Relaxed crystal structures

BaMg2Cu3 (Cmmm), relaxed in r2SCAN:
{"group": "Cmmm", "cell": {"a": 6.082, "b": 9.758, "c": 4.221}, "sites": [["Ba", "2a", 0, 0, 0], ["Mg", "4f", 0.25, 0.25, 0.5], ["Cu", "2c", 0.5, 0, 0.5], ["Cu", "4i", 0, 0.3649, 0]]}

BaMg2Ag3 (I4/mmm), relaxed in r2SCAN:
{"group": "I4/mmm", "cell": {"a": 4.425, "c": 32.407}, "sites": [["Ba", "4e", 0, 0, 0.1912], ["Mg", "4e", 0, 0, 0.0556], ["Mg", "4e", 0, 0, 0.4438], ["Ag", "4c", 0, 0.5, 0], ["Ag", "8g", 0, 0.5, 0.1102]]}

Na2CaMg (P4mm), relaxed in r2SCAN:
{"group": "P4mm", "cell": {"a": 3.976, "c": 26.13}, "sites": [["Ca", "1a", 0, 0, 0], ["Mg", "1b", 0.5, 0.5, 0.0754], ["Ca", "1a", 0, 0, 0.1509], ["Mg", "1b", 0.5, 0.5, 0.2263], ["Ca", "1a", 0, 0, 0.3019], ["Mg", "1b", 0.5, 0.5, 0.3781], ["Na", "1a", 0, 0, 0.4494], ["Na", "1b", 0.5, 0.5, 0.5369], ["Na", "1a", 0, 0, 0.628], ["Na", "1b", 0.5, 0.5, 0.7194], ["Na", "1a", 0, 0, 0.811], ["Na", "1b", 0.5, 0.5, 0.9006]]}

BaMgAg2 (Cmcm), relaxed in r2SCAN:
{"group": "Cmcm", "cell": {"a": 4.486, "b": 21.109, "c": 4.705}, "sites": [["Ba", "4c", 0, 0.0978, 0.25], ["Ag", "4c", 0, 0.3287, 0.25], ["Ag", "4c", 0, 0.4631, 0.25], ["Mg", "4c", 0, 0.7492, 0.25]]}

NaBaMgAg (P4/nmm), relaxed in r2SCAN:
{"group": "P4/nmm", "origin": 2, "cell": {"a": 4.608, "c": 12.712}, "sites": [["Mg", "2a", 0.75, 0.25, 0], ["Ag", "2c", 0.25, 0.25, 0.1327], ["Ba", "2c", 0.25, 0.25, 0.7618], ["Na", "2c", 0.25, 0.25, 0.4294]]}

NaBaMgCu (P4/nmm), relaxed in PBEsol:
{"group": "P4/nmm", "origin": 2, "cell": {"a": 4.367, "c": 12.653}, "sites": [["Mg", "2a", 0.75, 0.25, 0], ["Cu", "2c", 0.25, 0.25, 0.1283], ["Ba", "2c", 0.25, 0.25, 0.7665], ["Na", "2c", 0.25, 0.25, 0.4292]]}

NaSrMgAg (P4/nmm), relaxed in PBEsol:
{"group": "P4/nmm", "origin": 2, "cell": {"a": 4.468, "c": 11.994}, "sites": [["Mg", "2a", 0.75, 0.25, 0], ["Ag", "2c", 0.25, 0.25, 0.1464], ["Sr", "2c", 0.25, 0.25, 0.7644], ["Na", "2c", 0.25, 0.25, 0.4211]]}

NaSrMgAg (P4/nmm), relaxed in r2SCAN:
{"group": "P4/nmm", "origin": 2, "cell": {"a": 4.522, "c": 12.173}, "sites": [["Mg", "2a", 0.75, 0.25, 0], ["Ag", "2c", 0.25, 0.25, 0.1437], ["Sr", "2c", 0.25, 0.25, 0.7652], ["Na", "2c", 0.25, 0.25, 0.4216]]}
